Relaxed structures from a DFT study of N on O's site in amorphous InGaZnO4 of low density (4.75 g/cm³)

They can include metastable forms and reference structures, such as a clean host or a free molecule. Learned potentials proposed many of the starting structures, and made any amorphous part.

A periodic cell (Ga24In24NO95Zn24, charge +1), relaxed in r2SCAN:
168
Lattice="13.7055 0 0 0 13.7055 0 0 0 13.7055" pbc="T T T"
Zn 0.992 10.97 0.224
O 13.064 1.121 0.282
O 7.585 8.325 0.425
Ga 3.14 8.462 0.462
O 5.466 2.753 0.75
In 3.905 11.608 0.75
O 10.251 11.565 0.692
Zn 3.642 2.218 0.811
O 8.497 0.525 0.95
O 11.884 6.293 0.93
Ga 10.505 7.529 0.882
N 6.428 5.662 0.975
O 5.93 11.07 0.982
In 10.284 4.47 1.087
In 0.136 6.948 1.11
O 2.427 10.076 1.146
O 4.827 8.387 1.181
In 0.976 0.243 1.315
O 2.23 7.139 1.316
O 13.423 12.122 1.325
Ga 6.394 9.376 1.449
O 9.329 6.269 1.583
Zn 12.186 2.007 1.681
Ga 7.648 6.903 1.696
O 8.705 3.184 1.85
Zn 6.808 3.937 1.91
O 2.269 1.77 1.996
Zn 4.966 6.577 1.959
O 13.487 8.725 2.218
O 10.603 8.763 2.175
O 11.769 3.735 2.274
In 9.696 10.626 2.375
Ga 9.119 1.489 2.49
O 7.752 9.801 2.647
O 10.855 0.968 2.74
O 3.856 12.354 2.683
O 0.609 5.76 2.844
Zn 1.535 9.236 2.896
O 3.858 5.502 3.068
Ga 2.303 6.419 3.116
O 6.54 7.349 3.138
Ga 12.058 8.827 3.381
In 13.206 11.909 3.394
O 1.188 13.432 3.415
O 13.327 1.924 3.501
In 13.342 4.131 3.624
O 6.278 3.707 3.724
O 11.555 10.65 3.671
Ga 2.423 12.09 3.81
O 1.168 10.797 3.931
In 1.764 1.676 4.037
O 2.528 8.027 3.96
O 9.004 11.588 4.148
O 8.418 1.198 4.195
Zn 5.058 12.6 4.209
Ga 11.872 1.066 4.328
Ga 7.614 10.297 4.395
Zn 4.917 4.799 4.489
O 1.425 3.607 4.698
O 12.216 13.048 4.807
O 5.825 0.597 4.881
Ga 6.288 7.655 4.95
O 11.996 8.104 4.991
O 6.471 11.586 5.006
Zn 10.727 11.82 5.101
In 7.278 2.729 5.162
O 12.232 4.94 5.163
O 3.345 12.437 5.324
In 7.849 13.189 5.289
O 4.896 8.684 5.631
O 7.534 8.916 5.556
O 5.989 6.037 5.761
O 2.954 1.743 5.913
O 11.344 1.835 5.898
In 10.758 3.848 6.009
In 13.035 6.727 5.97
In 2.888 8.229 6.035
Ga 4.707 1.095 6.235
O 3.938 4.422 6.157
O 1.37 6.731 6.161
Ga 2.34 3.565 6.294
O 8.735 3.574 6.364
O 9.729 12.66 6.523
Zn 6.053 9.798 6.777
O 6.008 2.369 6.935
Ga 3.067 11.538 6.902
O 2.103 9.913 7.018
Ga 4.77 5.797 7.116
Zn 10.746 0.503 7.246
O 4.725 11.044 7.448
O 7.267 13.296 7.392
O 4.481 0.003 7.681
O 3.554 6.996 7.736
O 1.436 4.031 7.808
O 10.736 4.817 7.839
Zn 8.698 11.862 7.964
Zn 7.569 1.32 8.132
O 13.161 6.484 8.059
Ga 5.836 12.301 8.135
In 1.576 6.124 8.191
O 7.171 10.639 8.197
O 1.942 12.357 8.158
O 9.474 1.575 8.317
Zn 9.287 3.621 8.339
In 2.682 0.608 8.601
Ga 5.383 3.118 8.556
O 5.312 4.941 8.682
O 0.738 1.271 8.819
Zn 0.237 3.075 9.027
Ga 11.916 5.566 9.027
In 1.521 10.407 9.012
O 11.568 13.448 9.004
O 3.84 2.353 9.191
Zn 13.55 13.407 9.494
O 6.75 2.357 9.594
O 9.156 11.537 9.8
O 13.345 11.38 9.87
Zn 10.273 0.941 9.989
O 12.646 4.118 9.958
Zn 7.784 10.026 9.981
O 3.368 10.476 9.961
O 5.893 12.605 9.966
In 11.156 11.688 10.133
O 9.352 3.687 10.239
O 2.225 6.104 10.176
O 0.753 8.858 10.241
In 4.228 5.685 10.37
O 11.293 6.63 10.434
O 3.124 0.05 10.682
O 8.556 8.293 10.669
O 11.384 9.646 10.716
Zn 4.109 12.091 10.714
Ga 8.045 2.663 10.928
O 5.326 7.308 10.953
Ga 10.327 8.148 10.993
O 8.559 0.814 11.1
Zn 11.118 3.518 11.113
Ga 13.201 9.859 11.073
Ga 7.012 13.468 11.09
In 4.246 1.947 11.223
In 4.37 9.201 11.182
O 11.352 1.648 11.409
Zn 1.471 7.404 11.416
O 0.312 0.07 11.489
O 4.58 3.99 11.517
O 6.446 9.684 11.477
O 5.798 0.789 12.105
In 7.089 7.71 12.109
Ga 2.006 0.198 12.154
O 11.311 12.736 12.205
Ga 12.477 0.59 12.314
In 11.984 6.102 12.396
O 2.92 8.336 12.388
O 7.654 12.367 12.421
O 4.355 11.23 12.455
O 7.569 3.126 12.603
O 0.159 6.839 12.705
O 2.853 1.717 12.804
Zn 5.908 4.125 12.832
O 10.974 4.364 12.838
O 10.529 7.711 12.784
O 13.314 10.341 12.823
Zn 6.322 11.083 12.788
O 6.55 5.87 13.195
In 9.421 13.004 13.17
In 6.946 1.487 13.703
Zn 12.015 11.443 13.699
O 2.119 12.751 13.662

A periodic cell (Ga24In24NO95Zn24, charge +1), relaxed in HSE06:
168
Lattice="13.7055 0 0 0 13.7055 0 0 0 13.7055" pbc="T T T"
Zn 12.013 11.448 0.005
Zn 0.995 10.992 0.217
O 13.056 1.115 0.298
O 7.571 8.324 0.417
Ga 3.154 8.47 0.464
O 5.465 2.746 0.743
O 10.242 11.532 0.721
In 3.906 11.604 0.746
Zn 3.624 2.237 0.797
O 8.482 0.54 0.939
O 11.901 6.3 0.938
Ga 10.532 7.533 0.897
N 6.453 5.67 0.963
O 5.926 11.071 0.967
In 10.291 4.482 1.099
In 0.152 6.927 1.116
O 2.431 10.081 1.127
O 4.829 8.401 1.207
In 0.97 0.244 1.317
O 2.233 7.164 1.322
O 13.421 12.126 1.336
Ga 6.399 9.387 1.44
O 9.341 6.278 1.57
Zn 12.187 2.02 1.696
Ga 7.661 6.911 1.695
O 8.719 3.192 1.845
Zn 6.808 3.938 1.908
O 2.261 1.766 1.989
Zn 4.994 6.582 1.957
O 10.608 8.745 2.209
O 11.775 3.757 2.275
O 13.486 8.672 2.258
In 9.707 10.596 2.404
Ga 9.106 1.499 2.492
O 7.75 9.8 2.644
O 10.841 0.995 2.749
O 3.843 12.356 2.664
O 0.652 5.705 2.797
Zn 1.534 9.225 2.9
O 3.874 5.509 3.058
Ga 2.318 6.412 3.101
O 6.57 7.326 3.151
Ga 12.062 8.813 3.414
In 13.205 11.911 3.396
O 1.181 13.447 3.411
O 13.315 1.94 3.506
In 13.332 4.149 3.633
O 6.291 3.696 3.73
O 11.573 10.641 3.679
Ga 2.414 12.106 3.794
O 1.168 10.809 3.899
In 1.752 1.694 4.018
O 2.51 8.005 3.975
O 8.395 1.195 4.192
O 9.015 11.561 4.154
Zn 5.047 12.598 4.198
Ga 11.868 1.075 4.328
Ga 7.613 10.29 4.392
Zn 4.927 4.795 4.48
O 1.394 3.601 4.706
O 12.208 13.053 4.786
O 5.819 0.58 4.877
Ga 6.298 7.641 4.956
O 11.982 8.108 5.03
O 6.482 11.594 4.967
Zn 10.731 11.815 5.109
In 7.295 2.745 5.165
O 12.228 4.959 5.169
O 3.334 12.416 5.31
In 7.835 13.186 5.279
O 4.894 8.649 5.644
O 7.526 8.916 5.554
O 5.997 6.028 5.77
O 2.965 1.759 5.858
O 11.346 1.85 5.894
In 10.771 3.858 6.018
In 13.004 6.74 6.02
In 2.879 8.221 6.037
O 3.922 4.436 6.136
Ga 4.702 1.1 6.215
O 1.331 6.769 6.194
Ga 2.339 3.563 6.278
O 8.752 3.592 6.341
O 9.714 12.666 6.515
Zn 6.041 9.772 6.793
O 6 2.375 6.911
Ga 3.067 11.531 6.892
O 2.114 9.906 7.025
Ga 4.763 5.793 7.105
Zn 10.73 0.51 7.241
O 4.731 11.058 7.424
O 7.261 13.292 7.384
O 4.466 0.011 7.661
O 3.542 6.984 7.715
O 1.451 4.033 7.8
O 10.743 4.832 7.837
Zn 8.689 11.839 7.952
Zn 7.58 1.311 8.132
O 13.161 6.472 8.089
Ga 5.83 12.308 8.127
In 1.577 6.118 8.189
O 7.16 10.625 8.201
O 1.961 12.337 8.166
O 9.481 1.599 8.306
Zn 9.292 3.644 8.343
Ga 5.379 3.111 8.54
In 2.691 0.583 8.623
O 5.282 4.931 8.672
O 0.76 1.26 8.823
Zn 0.258 3.073 9.021
Ga 11.915 5.555 9.049
In 1.54 10.399 9.014
O 11.553 13.441 9.019
O 3.856 2.326 9.198
Zn 13.532 13.42 9.502
O 6.765 2.392 9.556
O 9.183 11.49 9.773
O 13.339 11.381 9.865
Zn 10.267 0.949 9.989
O 12.641 4.096 9.952
Zn 7.797 9.997 9.972
O 3.384 10.457 9.961
O 5.884 12.621 9.955
In 11.159 11.677 10.131
O 9.354 3.697 10.245
O 2.244 6.115 10.163
O 0.77 8.88 10.259
In 4.233 5.682 10.366
O 11.298 6.619 10.459
O 3.112 0.042 10.696
O 8.566 8.271 10.697
O 11.394 9.641 10.714
Zn 4.106 12.083 10.718
Ga 8.039 2.673 10.906
O 5.332 7.297 10.949
O 8.525 0.828 11.035
Ga 10.34 8.143 11.01
Zn 11.117 3.519 11.14
Ga 13.205 9.873 11.072
Ga 6.998 13.485 11.082
In 4.23 1.957 11.227
In 4.381 9.188 11.177
O 11.338 1.647 11.423
Zn 1.483 7.401 11.424
O 0.29 0.085 11.502
O 4.572 3.995 11.514
O 6.442 9.669 11.48
O 5.79 0.808 12.094
In 7.083 7.701 12.109
Ga 1.987 0.211 12.153
O 11.277 12.743 12.238
Ga 12.455 0.592 12.332
In 11.995 6.113 12.417
O 2.955 8.322 12.392
O 7.651 12.391 12.412
O 4.352 11.232 12.461
O 7.552 3.118 12.58
O 0.176 6.811 12.718
O 2.836 1.733 12.787
Zn 5.905 4.134 12.825
O 10.575 7.739 12.803
O 13.316 10.359 12.817
Zn 6.32 11.091 12.772
O 10.984 4.387 12.858
O 6.556 5.87 13.209
In 9.402 12.958 13.225
In 6.939 1.495 13.684
O 2.113 12.772 13.663

A periodic cell (Ga24In24NO95Zn24, net moment 1 μB), relaxed in r2SCAN:
168
Lattice="13.7055 0 0 0 13.7055 0 0 0 13.7055" pbc="T T T"
Zn 12.086 11.406 0.025
O 2.185 12.717 0.002
In 6.949 1.428 0.084
O 7.529 8.242 0.209
Zn 1.082 10.919 0.222
O 13.095 1.035 0.353
Ga 3.107 8.358 0.373
Ga 7.608 6.418 0.527
O 4.857 8.063 0.673
O 10.326 11.553 0.703
In 3.979 11.505 0.812
O 11.809 6.289 0.944
Ga 10.392 7.499 0.853
O 8.588 0.494 0.953
Zn 3.756 2.006 1.009
N 6.23 5.222 0.971
In 10.319 4.414 1.112
In 0.071 6.913 1.106
O 5.882 10.708 1.058
O 2.49 9.988 1.17
O 9.204 6.157 1.339
O 2.161 7.088 1.27
In 1.016 0.159 1.381
O 5.575 2.184 1.363
O 13.5 12.03 1.372
Ga 6.397 8.987 1.559
Zn 12.22 1.927 1.746
Zn 4.967 6.473 1.838
O 8.75 3.133 1.913
O 2.244 1.714 2.083
Zn 6.776 3.71 2.054
O 10.618 8.713 2.143
O 11.809 3.677 2.279
O 13.505 8.68 2.252
In 9.737 10.587 2.36
Ga 9.165 1.434 2.509
O 7.847 9.766 2.577
O 3.884 12.375 2.695
O 10.89 0.896 2.808
O 0.582 5.7 2.822
Zn 1.587 9.162 2.874
O 3.841 5.389 2.959
Ga 2.298 6.335 3.042
O 6.034 7.74 2.979
Ga 12.044 8.76 3.365
In 13.274 11.81 3.446
O 1.198 13.361 3.488
O 13.334 1.876 3.577
In 13.334 4.091 3.662
O 11.589 10.593 3.672
O 6.354 3.836 3.89
O 2.535 7.909 3.942
Ga 2.483 12.051 3.852
O 1.27 10.715 3.96
In 1.748 1.628 4.114
O 9.043 11.569 4.148
O 8.424 1.166 4.199
Zn 5.081 12.763 4.196
Ga 7.578 10.334 4.274
Ga 11.901 0.987 4.394
Zn 4.878 4.862 4.476
O 1.411 3.593 4.72
Ga 5.944 7.886 4.803
O 5.803 0.742 4.935
O 6.491 11.687 4.908
O 12.274 12.968 4.851
O 11.88 8.036 4.969
Zn 10.759 11.771 5.099
In 7.224 2.627 5.211
O 12.175 4.88 5.187
In 7.943 13.166 5.295
O 3.377 12.522 5.353
O 7.321 8.997 5.465
O 4.678 8.959 5.619
O 5.753 6.271 5.663
O 11.368 1.791 5.946
O 2.916 1.769 5.997
In 10.703 3.781 6.04
In 12.922 6.695 5.987
In 2.754 8.312 6.026
O 3.895 4.466 6.151
O 1.245 6.836 6.192
Ga 4.682 1.172 6.309
Ga 2.314 3.593 6.319
O 8.704 3.435 6.445
O 9.794 12.678 6.517
Zn 6.016 9.945 6.71
Ga 3.077 11.631 6.939
O 5.963 2.442 7.021
O 2.063 10.033 7.033
Ga 4.67 5.88 7.092
Zn 10.793 0.499 7.321
O 7.29 13.395 7.357
O 4.727 11.142 7.513
O 3.446 7.064 7.727
O 4.509 0.089 7.763
O 1.404 4.091 7.815
O 10.686 4.776 7.865
Zn 8.744 11.987 7.973
O 13.071 6.476 8.068
O 7.211 10.779 8.119
Ga 5.88 12.389 8.148
Zn 7.562 1.395 8.164
In 1.495 6.189 8.198
O 1.952 12.467 8.19
O 9.486 1.52 8.401
Zn 9.292 3.555 8.428
Ga 5.394 3.208 8.635
In 2.731 0.685 8.72
O 5.259 5.038 8.662
O 0.781 1.34 8.898
Ga 11.852 5.55 9.05
In 1.525 10.495 9.03
O 11.63 13.49 9.047
Zn 0.253 3.131 9.066
O 3.867 2.457 9.334
Zn 13.612 13.457 9.542
O 6.793 2.452 9.64
O 9.183 11.718 9.822
Zn 7.801 10.222 9.913
O 13.391 11.436 9.911
O 12.63 4.133 9.984
O 3.33 10.611 10.026
O 5.966 12.648 9.982
Zn 10.266 0.931 10.078
O 2.141 6.075 10.184
O 0.72 8.864 10.152
In 11.2 11.734 10.159
O 9.39 3.613 10.329
In 4.158 5.73 10.359
O 11.246 6.645 10.43
O 8.643 8.491 10.44
O 11.425 9.697 10.71
O 3.209 0.126 10.764
Zn 4.2 12.167 10.778
O 5.173 7.411 10.917
Ga 8.033 2.678 11.048
Ga 10.345 8.211 10.954
Ga 13.242 9.881 11.072
O 8.569 0.818 11.24
Zn 11.171 3.466 11.163
In 4.291 9.302 11.247
Ga 7.047 13.426 11.195
O 6.428 9.796 11.324
In 4.338 2.056 11.36
Zn 1.376 7.412 11.38
O 11.408 1.603 11.467
O 0.409 0.101 11.55
O 4.713 4.129 11.595
In 7.104 7.837 11.723
Ga 2.103 0.221 12.242
O 5.815 0.763 12.162
O 11.375 12.704 12.222
O 2.708 8.486 12.325
Ga 12.546 0.55 12.362
O 7.473 5.924 12.412
In 11.907 6.108 12.396
O 4.439 11.253 12.5
O 7.668 12.293 12.512
O 7.426 3.107 12.689
O 0.086 6.837 12.692
Zn 6.106 4.575 12.792
O 10.506 7.762 12.752
O 13.382 10.324 12.827
O 2.966 1.722 12.939
O 11.024 4.317 12.867
Zn 6.407 10.914 12.922
In 9.469 12.979 13.18

A periodic cell (Ga24In24NO95Zn24, net moment 1 μB), relaxed in HSE06:
168
Lattice="13.7055 0 0 0 13.7055 0 0 0 13.7055" pbc="T T T"
Zn 12.081 11.402 0.031
O 2.178 12.741 0.011
In 6.979 1.455 0.062
O 7.486 8.254 0.164
Zn 1.081 10.948 0.222
O 13.09 1.042 0.357
Ga 7.62 6.43 0.416
Ga 3.109 8.339 0.397
O 4.839 8.038 0.744
O 10.312 11.509 0.712
In 3.978 11.48 0.824
O 8.583 0.486 0.931
Ga 10.404 7.5 0.862
Zn 3.727 2.029 0.99
O 11.809 6.294 0.951
In 10.293 4.411 1.107
N 6.315 5.298 1.135
In 0.063 6.905 1.125
O 5.871 10.689 1.055
O 2.482 9.986 1.153
O 5.563 2.186 1.293
O 9.196 6.157 1.269
O 2.132 7.118 1.319
In 1.005 0.17 1.38
O 13.489 12.048 1.374
Ga 6.387 8.968 1.565
Zn 12.213 1.954 1.744
O 8.727 3.111 1.881
Zn 4.982 6.475 1.96
O 2.228 1.724 2.072
Zn 6.711 3.65 2.073
O 10.598 8.681 2.185
O 11.774 3.697 2.287
O 13.479 8.658 2.275
In 9.735 10.557 2.374
Ga 9.153 1.428 2.499
O 7.843 9.765 2.568
O 3.866 12.377 2.683
O 10.878 0.916 2.798
O 0.565 5.694 2.828
Zn 1.564 9.169 2.874
O 3.788 5.405 3.039
O 6.032 7.787 3.04
Ga 2.265 6.354 3.087
Ga 12.033 8.753 3.395
In 13.262 11.825 3.436
O 1.186 13.393 3.48
O 13.314 1.903 3.564
In 13.296 4.115 3.67
O 11.595 10.593 3.664
Ga 2.464 12.08 3.84
O 6.323 3.788 3.915
O 1.252 10.748 3.928
O 2.483 7.931 3.986
In 1.725 1.663 4.09
O 8.403 1.147 4.184
O 9.047 11.539 4.151
Zn 5.067 12.764 4.193
Ga 7.569 10.318 4.267
Ga 11.893 1.002 4.378
Zn 4.872 4.848 4.508
O 1.356 3.595 4.739
O 12.259 12.98 4.824
O 5.793 0.74 4.933
Ga 5.959 7.873 4.858
O 6.5 11.695 4.861
O 11.882 8.064 5.014
Zn 10.761 11.758 5.097
In 7.23 2.612 5.216
O 12.149 4.912 5.19
O 3.362 12.504 5.344
In 7.941 13.148 5.274
O 7.322 9.011 5.486
O 5.773 6.25 5.7
O 4.679 8.901 5.699
O 2.92 1.79 5.933
O 11.369 1.811 5.928
In 10.702 3.794 6.043
In 12.898 6.712 6.026
In 2.738 8.303 6.055
O 3.879 4.466 6.179
O 1.214 6.854 6.227
Ga 4.668 1.188 6.289
Ga 2.301 3.593 6.308
O 8.713 3.429 6.425
O 9.786 12.684 6.498
Zn 6.008 9.923 6.753
Ga 3.07 11.63 6.935
O 5.957 2.442 7.014
O 2.063 10.031 7.046
Ga 4.666 5.872 7.111
Zn 10.794 0.502 7.298
O 7.287 13.395 7.334
O 4.727 11.169 7.498
O 4.494 0.109 7.744
O 3.426 7.038 7.739
O 1.407 4.086 7.813
O 10.687 4.792 7.858
Zn 8.743 11.982 7.954
Zn 7.582 1.393 8.135
O 13.066 6.471 8.091
O 7.202 10.793 8.123
Ga 5.876 12.408 8.137
In 1.486 6.169 8.205
O 1.966 12.455 8.207
O 9.503 1.527 8.386
Zn 9.306 3.566 8.425
Ga 5.407 3.2 8.635
O 5.245 5.026 8.682
In 2.752 0.662 8.753
O 0.818 1.331 8.914
In 1.538 10.486 9.037
O 11.642 13.468 9.033
Zn 0.273 3.123 9.069
Ga 11.848 5.543 9.066
O 3.902 2.434 9.361
Zn 13.618 13.455 9.536
O 6.845 2.485 9.603
O 9.221 11.703 9.791
Zn 7.823 10.232 9.899
O 13.399 11.426 9.906
O 12.636 4.123 9.973
O 3.334 10.59 10.033
O 5.955 12.674 9.971
Zn 10.297 0.917 10.055
O 2.142 6.061 10.186
O 0.743 8.875 10.18
In 11.218 11.722 10.151
O 9.436 3.597 10.323
In 4.147 5.74 10.361
O 8.672 8.511 10.425
O 11.25 6.636 10.452
O 11.442 9.696 10.705
O 3.213 0.111 10.786
Zn 4.204 12.148 10.784
O 5.178 7.415 10.885
Ga 8.097 2.622 11.002
Ga 10.363 8.212 10.96
Ga 13.252 9.887 11.076
O 8.578 0.782 11.188
Zn 11.203 3.46 11.188
Ga 7.04 13.43 11.188
In 4.287 9.29 11.25
O 6.416 9.808 11.3
In 4.324 2.07 11.378
Zn 1.378 7.396 11.399
O 11.426 1.591 11.451
O 0.397 0.094 11.559
O 4.715 4.148 11.618
In 7.109 7.867 11.657
O 5.849 0.822 12.139
Ga 2.09 0.223 12.241
O 11.35 12.703 12.238
O 7.534 5.984 12.312
O 2.755 8.426 12.339
Ga 12.537 0.543 12.372
In 11.906 6.118 12.419
Zn 6.31 4.562 12.508
O 4.428 11.241 12.513
O 7.655 12.296 12.503
O 7.538 3.091 12.656
O 0.089 6.811 12.716
O 10.538 7.791 12.765
O 13.387 10.339 12.823
O 2.944 1.739 12.918
O 11.049 4.322 12.886
Zn 6.401 10.9 12.923
In 9.453 12.922 13.203

A periodic cell (Ga24In24NO95Zn24, charge -1), relaxed in r2SCAN:
168
Lattice="13.7055 0 0 0 13.7055 0 0 0 13.7055" pbc="T T T"
Zn 12.084 11.403 0.02
O 2.196 12.716 0.009
In 6.973 1.523 0.126
O 7.528 8.212 0.184
Zn 1.094 10.921 0.215
O 13.097 1.037 0.347
Ga 7.569 6.34 0.383
Ga 3.115 8.34 0.398
O 4.852 8.04 0.683
O 10.326 11.564 0.699
Ga 10.334 7.499 0.833
In 4.002 11.484 0.826
N 6.21 5.205 0.935
O 11.782 6.311 0.945
O 8.586 0.49 0.954
Zn 3.765 1.999 1.011
In 10.283 4.404 1.102
In 0.042 6.93 1.118
O 5.9 10.68 1.065
O 2.491 9.991 1.175
O 9.169 6.138 1.261
O 2.122 7.115 1.304
In 1.018 0.161 1.378
O 5.565 2.139 1.433
O 13.501 12.035 1.363
Ga 6.396 8.928 1.544
Zn 12.212 1.937 1.731
O 8.734 3.12 1.915
Zn 5.025 6.389 1.869
O 2.236 1.722 2.075
Zn 6.693 3.784 2.094
O 10.591 8.703 2.135
O 13.479 8.713 2.241
O 11.799 3.686 2.264
In 9.712 10.582 2.337
Ga 9.161 1.432 2.512
O 7.846 9.733 2.575
O 3.876 12.364 2.704
O 10.891 0.896 2.798
O 0.545 5.741 2.86
Zn 1.568 9.176 2.862
O 3.787 5.399 3.024
O 5.984 7.771 3.011
Ga 2.277 6.363 3.075
Ga 12.017 8.761 3.352
In 13.258 11.81 3.431
O 1.193 13.368 3.487
O 13.33 1.881 3.56
In 13.323 4.097 3.65
O 11.566 10.598 3.655
O 6.318 3.802 3.946
Ga 2.468 12.051 3.856
O 2.494 7.947 3.968
O 1.247 10.723 3.965
In 1.747 1.638 4.105
O 9.019 11.57 4.13
O 8.439 1.157 4.213
Zn 5.069 12.752 4.203
Ga 7.562 10.315 4.262
Ga 11.902 0.989 4.38
Zn 4.861 4.867 4.498
O 1.382 3.587 4.737
Ga 5.925 7.895 4.821
O 12.265 12.967 4.839
O 5.813 0.714 4.949
O 6.475 11.665 4.909
O 11.884 8.044 4.964
Zn 10.739 11.774 5.072
In 7.24 2.616 5.227
O 12.167 4.888 5.177
In 7.92 13.155 5.287
O 3.366 12.511 5.359
O 7.316 9 5.48
O 5.745 6.28 5.684
O 4.668 8.965 5.657
O 11.383 1.789 5.94
O 2.926 1.773 5.978
In 10.716 3.778 6.041
In 12.929 6.697 5.975
In 2.744 8.318 6.042
O 3.887 4.463 6.184
O 1.248 6.824 6.199
Ga 4.688 1.179 6.31
Ga 2.308 3.592 6.322
O 8.719 3.438 6.451
O 9.791 12.674 6.5
Zn 6.016 9.955 6.723
O 5.97 2.434 7.033
O 2.055 10.04 7.047
Ga 3.077 11.636 6.952
Ga 4.663 5.885 7.108
Zn 10.803 0.485 7.307
O 7.289 13.394 7.354
O 4.721 11.143 7.54
O 3.434 7.066 7.743
O 4.505 0.081 7.752
O 1.396 4.089 7.819
O 10.701 4.769 7.867
Zn 8.749 11.996 7.963
O 13.067 6.485 8.062
O 7.209 10.8 8.126
Zn 7.567 1.384 8.173
In 1.49 6.184 8.211
Ga 5.882 12.393 8.16
O 1.951 12.472 8.205
O 9.494 1.498 8.384
Zn 9.304 3.541 8.419
Ga 5.408 3.213 8.649
In 2.747 0.683 8.737
O 5.27 5.041 8.665
O 0.797 1.341 8.905
In 1.537 10.495 9.047
O 11.652 13.485 9.029
Zn 0.26 3.126 9.076
Ga 11.859 5.554 9.053
O 3.885 2.441 9.334
Zn 13.63 13.451 9.535
O 6.819 2.455 9.639
O 9.203 11.741 9.806
Zn 7.815 10.258 9.922
O 13.408 11.434 9.915
O 12.65 4.144 9.985
O 5.971 12.684 9.991
Zn 10.276 0.934 10.067
O 3.328 10.618 10.055
O 2.14 6.063 10.195
O 0.73 8.857 10.16
In 11.215 11.738 10.154
O 9.438 3.568 10.311
In 4.167 5.73 10.365
O 11.25 6.646 10.431
O 8.673 8.535 10.383
O 11.44 9.703 10.692
O 3.231 0.124 10.777
Zn 4.223 12.163 10.795
O 5.157 7.436 10.868
Ga 10.35 8.22 10.94
Ga 8.059 2.682 11.049
Ga 13.25 9.875 11.075
O 8.593 0.807 11.249
Zn 11.203 3.465 11.171
Ga 7.052 13.436 11.229
In 4.291 9.3 11.274
O 6.435 9.796 11.311
O 11.45 1.597 11.434
In 4.361 2.056 11.37
Zn 1.385 7.403 11.397
O 4.743 4.113 11.545
O 0.429 0.09 11.551
In 7.125 7.828 11.65
Ga 2.12 0.218 12.249
O 5.847 0.789 12.201
O 7.549 5.945 12.24
O 11.382 12.704 12.218
O 2.701 8.487 12.35
Ga 12.561 0.54 12.355
In 11.895 6.121 12.409
O 4.46 11.25 12.512
O 7.695 12.248 12.482
O 7.481 3.135 12.679
O 0.084 6.832 12.701
O 10.538 7.808 12.742
Zn 6.105 4.598 12.795
O 13.388 10.33 12.825
O 2.972 1.726 12.941
O 11.056 4.304 12.874
Zn 6.436 10.876 12.935
In 9.466 12.992 13.17
